Relaxed structures: P-4m2 Si3Ge(112) [diamond structure (110)] on Ia-3 La2O3(110)

2 cells of Si3Ge(112) on 1 of La2O3(110), with [02-1] along [1-1-1]; the film is strained by +3.6% and +3.4% in the plane and −1.7% along its normal. The learned potential PET-MAD placed the film on the substrate, for up to three pairs of terminations. DFT then relaxed up to 6 Å on each side of the interface, with the rest of the substrate held and the rest of the film rigid, and the same atoms of each slab alone.

The interface (Ge24H8La40O60Si72), relaxed in r2SCAN+rVV10:
204
Lattice="9.8162 0 0 -3.2721 9.2548 0 0 0 56" pbc="T T F"
La 1.867 5.608 6.918
O 5.573 0.933 6.969
O 5.866 8.563 7.014
O 4.21 5.542 7.101
La -1.835 7.83 7.125
La 4.71 3.201 7.158
O -0.43 5.976 7.209
La 7.859 1.274 7.32
O 2.182 3.456 7.321
O 6.941 3.511 7.416
O -0.828 9.176 8.634
La 4.751 7.072 8.716
O 2.235 6.875 8.798
O -0.577 2.401 8.943
La -1.573 4.601 8.939
O 7.155 6.83 9.039
La 1.604 9.248 8.99
O 7.274 0.117 9.286
La 1.767 2.192 9.252
O 4.268 2.349 9.271
La -1.453 7.955 10.829
O 7.106 3.474 10.862
O 4.337 5.976 10.851
La 8.341 1.429 11.027
O -0.543 5.659 10.972
La 1.822 6.041 11.028
O 2.224 3.686 11.1
O 0.886 0.883 11.179
La 4.739 3.617 11.237
O 0.866 8.359 11.164
O 4.167 9.246 12.709
La 7.994 4.759 12.78
O -2.488 7.166 12.798
O 4.056 2.019 12.919
La 1.636 2.314 13.009
La 4.908 6.941 13.009
O -0.784 2.609 13.098
O 2.488 6.716 13.219
La 1.822 9.123 13.237
O 5.649 4.636 13.309
La 8.367 1.025 14.784
O 1.041 0.953 14.945
O 2.377 3.726 14.855
O -0.895 5.52 14.87
La 4.722 3.207 15.012
La -1.823 7.834 15.012
O 0.551 8.241 15.08
O 5.993 1.169 15.17
La 1.45 5.916 15.241
O 5.503 7.937 15.155
O 5.76 4.558 16.716
O 8.775 2.271 16.806
La 1.45 2.446 16.788
O 2.721 7.071 16.927
La 4.908 0 17.016
La -1.636 4.627 17.016
O 3.823 2.184 17.106
La 5.095 6.809 17.245
O -2.231 6.984 17.227
O 0.784 4.697 17.317
La 5.095 3.339 18.792
O 1.041 1.318 18.877
O 0.551 8.085 18.863
O 5.993 1.014 18.952
La 8.367 1.421 19.02
La 1.822 6.048 19.02
O 5.503 8.302 19.088
O 7.439 3.735 19.163
O 4.167 5.529 19.177
La -1.823 8.23 19.248
O 0.892 4.58 20.725
La 4.728 0.128 20.819
O 4.085 2.527 20.848
O 7.322 6.664 20.954
La 4.908 6.956 21.005
La 1.632 2.283 21.077
O 2.497 7.233 21.07
O 8.982 2.041 21.241
La -1.446 4.507 21.231
O -0.908 9.232 21.28
La 1.848 5.635 22.786
O 4.379 5.582 22.918
O 5.636 0.927 22.986
La -1.814 7.912 23.039
O 5.63 8.338 22.963
La 4.766 3.22 23.067
O 7.134 3.691 23.115
O 2.387 3.313 23.151
O -0.555 5.897 23.156
La 8.018 1.322 23.311
O 2.574 0.243 24.302
O -0.259 2.72 24.301
O 2.392 7.205 24.352
La 4.66 7.046 24.738
La -1.414 4.59 24.905
La 1.49 9.142 24.986
La 1.788 2.259 25.166
O 4.264 2.277 25.406
O 7.138 6.701 25.424
O 3.93 9.249 25.474
Ge 0.209 0.307 26.912
Ge 3.56 5.013 26.869
Si -2.241 7.319 26.916
Si 7.65 0.505 27.004
Si 6.915 2.743 26.977
Si 4.582 2.847 26.95
Si 1.139 4.979 26.979
Si 0.099 6.989 27.34
Ge 3.507 1.509 28.706
Si 1.053 1.481 28.82
Si 0.244 3.756 28.843
Si 4.313 6.139 28.838
Ge 6.748 6.078 28.82
Si 3.533 8.407 28.779
Si 1.136 8.503 28.786
Si 7.672 3.829 28.877
Si 0.253 0.331 30.726
Si 7.644 0.335 30.677
Ge 6.778 2.619 30.733
Si 4.332 2.66 30.69
Si 3.536 4.945 30.722
Si 1.13 4.957 30.686
Ge 0.216 7.228 30.687
Si -2.227 7.309 30.707
Si 1.121 1.492 32.603
Si 3.537 1.486 32.618
Ge 0.24 3.784 32.607
Si 7.597 3.828 32.623
Si 4.393 6.12 32.603
Si 6.809 6.113 32.618
Ge 3.512 8.411 32.607
Si 1.053 8.456 32.623
Ge 0.232 0.319 34.514
Si 7.589 0.363 34.53
Si 6.801 2.648 34.524
Si 4.386 2.654 34.509
Ge 3.504 4.946 34.514
Si 1.045 4.991 34.53
Si -2.159 7.282 34.509
Si 0.257 7.276 34.524
Si 1.037 1.526 36.436
Ge 3.496 1.481 36.42
Si 0.249 3.81 36.43
Si 7.65 3.817 36.415
Ge 6.768 6.108 36.42
Si 4.309 6.153 36.436
Si 1.106 8.444 36.415
Si 3.521 8.438 36.43
Si 0.242 0.345 38.337
Si 7.642 0.351 38.321
Ge 6.761 2.643 38.326
Si 4.302 2.688 38.342
Si 1.098 4.979 38.321
Si 3.514 4.973 38.337
Si -2.242 7.315 38.342
Ge 0.217 7.271 38.326
Si 1.091 1.514 40.228
Si 3.506 1.508 40.243
Ge 0.209 3.805 40.232
Si 7.566 3.85 40.248
Si 4.363 6.141 40.228
Si 6.778 6.135 40.243
Ge 3.481 8.433 40.232
Si 1.022 8.477 40.248
Ge 0.201 0.34 42.139
Si 4.355 2.676 42.134
Si 6.77 2.67 42.149
Ge 3.473 4.968 42.139
Si -2.189 7.304 42.134
Si 0.226 7.297 42.149
Si 7.559 0.385 42.155
Si 1.014 5.012 42.155
Ge 3.487 1.501 44.05
Si 0.216 3.821 44.045
Si 7.617 3.827 44.035
Ge 6.759 6.128 44.05
Si 3.488 8.448 44.045
Si 1.073 8.455 44.035
Si 1.027 1.546 44.061
Si 4.299 6.173 44.061
Si 0.205 0.339 45.934
Si 7.616 0.361 45.931
Si 1.072 4.989 45.931
Si 3.478 4.967 45.934
Si 4.312 2.713 45.965
Ge 6.758 2.652 45.959
Si -2.232 7.34 45.965
Ge 0.214 7.28 45.959
Si 1.069 1.519 47.783
Si 3.453 1.488 47.788
Ge 0.204 3.778 47.8
Si 7.607 3.903 47.817
Si 4.341 6.147 47.783
Si 6.725 6.116 47.788
Ge 3.476 8.405 47.8
Si 1.063 8.53 47.817
H 0.616 0.873 49.054
H 3.877 2.14 49.065
H 7.144 3.255 49.082
H 0.7 4.446 49.096
H 3.888 5.501 49.054
H 7.149 6.768 49.065
H 0.6 7.882 49.082
H 3.972 9.074 49.096

The strained slab of P-4m2 Si3Ge(112) [diamond structure (110)] alone (Ge24H8Si72), relaxed in r2SCAN+rVV10:
104
Lattice="9.8162 0 0 -3.2721 9.2548 0 0 0 35.84" pbc="T T F"
Ge 0.293 0.413 6.785
Ge 3.564 5.039 6.784
Si 6.76 2.554 7.068
Si 0.215 7.182 7.068
Si 7.817 0.537 7.585
Si 4.51 2.937 7.559
Si 1.272 5.165 7.585
Si -2.034 7.565 7.56
Si 0.999 1.413 8.899
Ge 3.418 1.367 8.897
Si 0.192 3.653 8.929
Si 7.633 3.77 8.868
Si 4.27 6.04 8.898
Ge 6.69 5.995 8.898
Si 3.465 8.28 8.931
Si 1.089 8.397 8.867
Si 0.24 0.284 10.816
Si 7.641 0.315 10.77
Si 4.327 2.643 10.803
Ge 6.776 2.612 10.79
Si 1.098 4.942 10.769
Si 3.512 4.912 10.816
Ge 0.233 7.239 10.79
Si -2.216 7.271 10.803
Si 1.107 1.461 12.698
Si 3.522 1.454 12.713
Ge 0.225 3.752 12.702
Si 7.582 3.797 12.718
Si 4.379 6.088 12.698
Si 6.794 6.082 12.713
Si 1.038 8.424 12.718
Ge 3.497 8.38 12.702
Ge 0.217 0.287 14.609
Si 7.575 0.332 14.625
Si 4.371 2.623 14.604
Si 6.787 2.617 14.619
Ge 3.489 4.915 14.609
Si 1.031 4.959 14.625
Si 0.242 7.244 14.619
Si -2.173 7.25 14.604
Ge 3.482 1.45 16.515
Si 1.023 1.494 16.531
Si 0.235 3.779 16.525
Si 7.635 3.785 16.51
Si 4.295 6.122 16.531
Ge 6.754 6.077 16.515
Si 1.091 8.413 16.51
Si 3.507 8.406 16.525
Si 0.227 0.314 18.432
Si 7.628 0.32 18.416
Ge 6.746 2.612 18.421
Si 4.287 2.656 18.437
Si 1.084 4.947 18.416
Si 3.499 4.941 18.432
Ge 0.202 7.239 18.421
Si -2.257 7.284 18.437
Si 1.076 1.482 20.323
Si 3.491 1.476 20.338
Ge 0.194 3.774 20.328
Si 7.552 3.819 20.343
Si 4.348 6.11 20.323
Si 6.764 6.104 20.338
Si 1.008 8.446 20.343
Ge 3.466 8.402 20.328
Ge 0.187 0.309 22.234
Si 7.544 0.353 22.25
Si 4.34 2.645 22.229
Si 6.756 2.638 22.244
Ge 3.459 4.936 22.234
Si 1 4.981 22.25
Si -2.204 7.272 22.229
Si 0.212 7.266 22.244
Ge 3.473 1.469 24.145
Si 0.201 3.79 24.14
Si 7.603 3.796 24.13
Ge 6.745 6.097 24.145
Si 1.058 8.423 24.13
Si 3.474 8.417 24.14
Si 1.012 1.514 24.156
Si 4.284 6.142 24.156
Si 0.191 0.308 26.029
Si 7.601 0.33 26.026
Si 3.463 4.935 26.029
Si 1.057 4.957 26.026
Ge 6.744 2.621 26.054
Si 4.297 2.681 26.06
Ge 0.2 7.248 26.054
Si -2.247 7.309 26.06
Si 1.054 1.488 27.878
Si 3.439 1.457 27.883
Ge 0.189 3.746 27.895
Si 7.593 3.871 27.912
Si 4.327 6.115 27.878
Si 6.711 6.084 27.883
Ge 3.461 8.374 27.895
Si 1.049 8.499 27.912
H 0.602 0.842 29.149
H 3.874 5.469 29.149
H 3.862 2.109 29.16
H 7.13 3.223 29.177
H 0.685 4.415 29.191
H 7.135 6.736 29.16
H 0.586 7.851 29.177
H 3.957 9.042 29.191
